Relaxed surfaces of YMoO3 (R-3)

Miller indices refer to the conventional cell with roughly a = 5.5 Å, c = 15.2 Å. A slab's termination, or an adsorbate's site, needn't be the most stable one. Unless it was free, the lattice is the bulk crystal's, which may come from another functional.

A (01-12) slab with H added as an adsorbate (1 H, 4 Mo, 12 O and 4 Y atoms, net moment 1 μB), relaxed in r2SCAN+U with the first 6 atoms held:
21
Lattice="5.5826 0 0 0 5.899 0 0 0 21.8301" pbc="T T F"
O 1.867 0.865 6.548
O 0.856 3.752 6.521
Y 2.702 4.718 6.733
Mo 0.085 1.882 6.99
O 4.43 0.21 7.549
O 3.935 3.055 7.602
Mo 2.794 1.344 8.377
Y 5.579 4.523 8.492
O 0.867 2.286 8.825
O 2.061 5.247 8.856
O 3.551 1.246 10.44
O 4.742 4.192 10.538
Y 5.551 2.066 10.788
Mo 2.845 5.164 10.923
O 1.163 0.431 11.6
O 1.679 3.451 11.771
Mo 0.025 4.744 12.405
Y 2.729 1.704 12.697
O 3.793 5.72 12.739
O 4.716 2.79 12.972
H 5.25 2.415 13.694

A (01-12) slab with H added as an adsorbate (1 H, 4 Mo, 12 O and 4 Y atoms, net moment 1 μB), relaxed in r2SCAN+U with the first 6 atoms held:
21
Lattice="5.5826 0 0 0 5.899 0 0 0 21.8301" pbc="T T F"
O 1.867 0.865 6.548
O 0.856 3.752 6.521
Y 2.702 4.718 6.733
Mo 0.085 1.882 6.99
O 4.43 0.21 7.549
O 3.935 3.055 7.602
Mo 2.786 1.349 8.368
Y 5.571 4.507 8.494
O 2.059 5.261 8.84
O 0.863 2.278 8.853
O 3.532 1.209 10.477
O 4.699 4.17 10.454
Y 5.477 2.03 10.869
Mo 2.84 5.183 10.856
O 1.153 0.399 11.698
O 1.817 3.52 12.061
Mo 5.479 4.628 12.542
Y 2.834 1.542 12.84
O 4.622 2.672 12.826
H 2.291 4.016 12.774
O 3.612 5.483 12.808

A (01-12) slab with H added as an adsorbate (1 H, 4 Mo, 12 O and 4 Y atoms, net moment 1 μB), relaxed in r2SCAN+U with the first 6 atoms held:
21
Lattice="5.5826 0 0 0 5.899 0 0 0 21.8301" pbc="T T F"
O 1.867 0.865 6.548
O 0.856 3.752 6.521
Y 2.702 4.718 6.733
Mo 0.085 1.882 6.99
O 4.43 0.21 7.549
O 3.935 3.055 7.602
Mo 2.79 1.349 8.368
Y 5.565 4.509 8.499
O 2.057 5.266 8.843
O 0.875 2.279 8.851
O 4.64 4.118 10.411
O 3.55 1.193 10.5
Y 5.495 2.046 10.864
Mo 2.841 5.163 10.856
O 1.168 0.408 11.723
O 1.87 3.535 12.182
Mo 5.541 4.623 12.631
Y 2.885 1.529 12.795
O 4.681 2.64 12.849
H 2.472 4.06 12.783
O 3.6 5.424 12.827

A (01-12) slab with H added as an adsorbate (1 H, 4 Mo, 12 O and 4 Y atoms, net moment 1 μB), relaxed in r2SCAN+U with the first 6 atoms held:
21
Lattice="5.5826 0 0 0 5.899 0 0 0 21.8301" pbc="T T F"
O 1.867 0.865 6.548
O 0.856 3.752 6.521
Y 2.702 4.718 6.733
Mo 0.085 1.882 6.99
O 4.43 0.21 7.549
O 3.935 3.055 7.602
Mo 2.795 1.35 8.376
Y 5.574 4.52 8.497
O 0.875 2.283 8.826
O 2.056 5.265 8.879
O 4.682 4.209 10.448
O 3.52 1.275 10.486
Y 5.575 2.06 10.82
Mo 2.824 5.166 10.924
O 1.133 0.344 11.739
O 1.641 3.496 11.818
Mo 5.484 4.669 12.529
Y 2.849 1.83 12.606
O 4.742 2.842 12.777
O 3.864 5.712 12.765
H 0.556 4.906 14.114

A (01-12) slab with H added as an adsorbate (1 H, 4 Mo, 12 O and 4 Y atoms, net moment 3 μB), relaxed in r2SCAN+U with the first 6 atoms held:
21
Lattice="5.5826 0 0 0 5.899 0 0 0 21.8301" pbc="T T F"
O 1.867 0.865 6.548
O 0.856 3.752 6.521
Y 2.702 4.718 6.733
Mo 0.085 1.882 6.99
O 4.43 0.21 7.549
O 3.935 3.055 7.602
Mo 2.795 1.358 8.37
Y 5.569 4.513 8.508
O 0.879 2.291 8.826
O 2.052 5.277 8.898
O 4.667 4.18 10.44
O 3.528 1.282 10.462
Y 5.564 2.021 10.83
Mo 2.829 5.199 10.901
O 1.253 0.447 11.765
O 1.583 3.583 11.8
Mo 5.494 4.692 12.512
Y 2.834 1.921 12.567
O 4.742 2.795 12.75
O 4.013 5.736 12.762
H 0.714 4.78 14.035

A (01-12) slab with H added as an adsorbate (1 H, 4 Mo, 12 O and 4 Y atoms, net moment 1 μB), relaxed in r2SCAN+U with the first 6 atoms held:
21
Lattice="5.5826 0 0 0 5.899 0 0 0 21.8301" pbc="T T F"
O 1.867 0.865 6.548
O 0.856 3.752 6.521
Y 2.702 4.718 6.733
Mo 0.085 1.882 6.99
O 4.43 0.21 7.549
O 3.935 3.055 7.602
Mo 2.805 1.342 8.375
Y 5.567 4.528 8.505
O 0.892 2.287 8.816
O 2.059 5.256 8.87
O 4.631 4.1 10.45
O 3.582 1.228 10.471
Y 0.015 2.113 10.774
Mo 2.841 5.131 10.943
O 1.161 0.458 11.696
O 1.692 3.445 11.79
Y 2.809 1.703 12.553
Mo 0.057 4.738 12.56
O 3.754 5.674 12.798
O 4.783 2.722 13.062
H 5.268 2.276 13.764

A (01-12) slab with H added as an adsorbate (1 H, 4 Mo, 12 O and 4 Y atoms, net moment 1 μB), relaxed in r2SCAN+U with the first 6 atoms held:
21
Lattice="5.5826 0 0 0 5.899 0 0 0 21.8301" pbc="T T F"
O 1.867 0.865 6.548
O 0.856 3.752 6.521
Y 2.702 4.718 6.733
Mo 0.085 1.882 6.99
O 4.43 0.21 7.549
O 3.935 3.055 7.602
Mo 2.804 1.348 8.376
Y 5.559 4.51 8.509
O 0.883 2.275 8.825
O 2.051 5.276 8.875
O 4.625 4.166 10.42
O 3.571 1.197 10.514
Y 5.566 2.064 10.831
Mo 2.792 5.138 10.885
O 1.182 0.423 11.749
O 1.697 3.458 11.709
Mo 0.078 4.598 12.543
Y 2.835 1.828 12.571
O 4.71 2.717 12.836
O 3.656 5.523 12.933
H 3.172 4.964 13.554

A (01-12) slab (4 Mo, 12 O and 4 Y atoms), relaxed in r2SCAN+U with the first 6 atoms held:
20
Lattice="5.5826 0 0 0 5.899 0 0 0 21.8301" pbc="T T F"
O 1.867 0.865 6.548
O 0.856 3.752 6.521
Y 2.702 4.718 6.733
Mo 0.085 1.882 6.99
O 4.43 0.21 7.549
O 3.935 3.055 7.602
Mo 2.796 1.347 8.378
Y 5.573 4.505 8.489
O 0.866 2.277 8.827
O 2.038 5.272 8.863
O 3.547 1.245 10.467
O 4.718 4.242 10.504
Y 0.011 2.012 10.841
Mo 2.787 5.17 10.951
O 1.649 3.463 11.729
O 1.154 0.409 11.779
Mo 5.499 4.635 12.341
Y 2.882 1.799 12.596
O 4.729 2.766 12.81
O 3.716 5.652 12.781
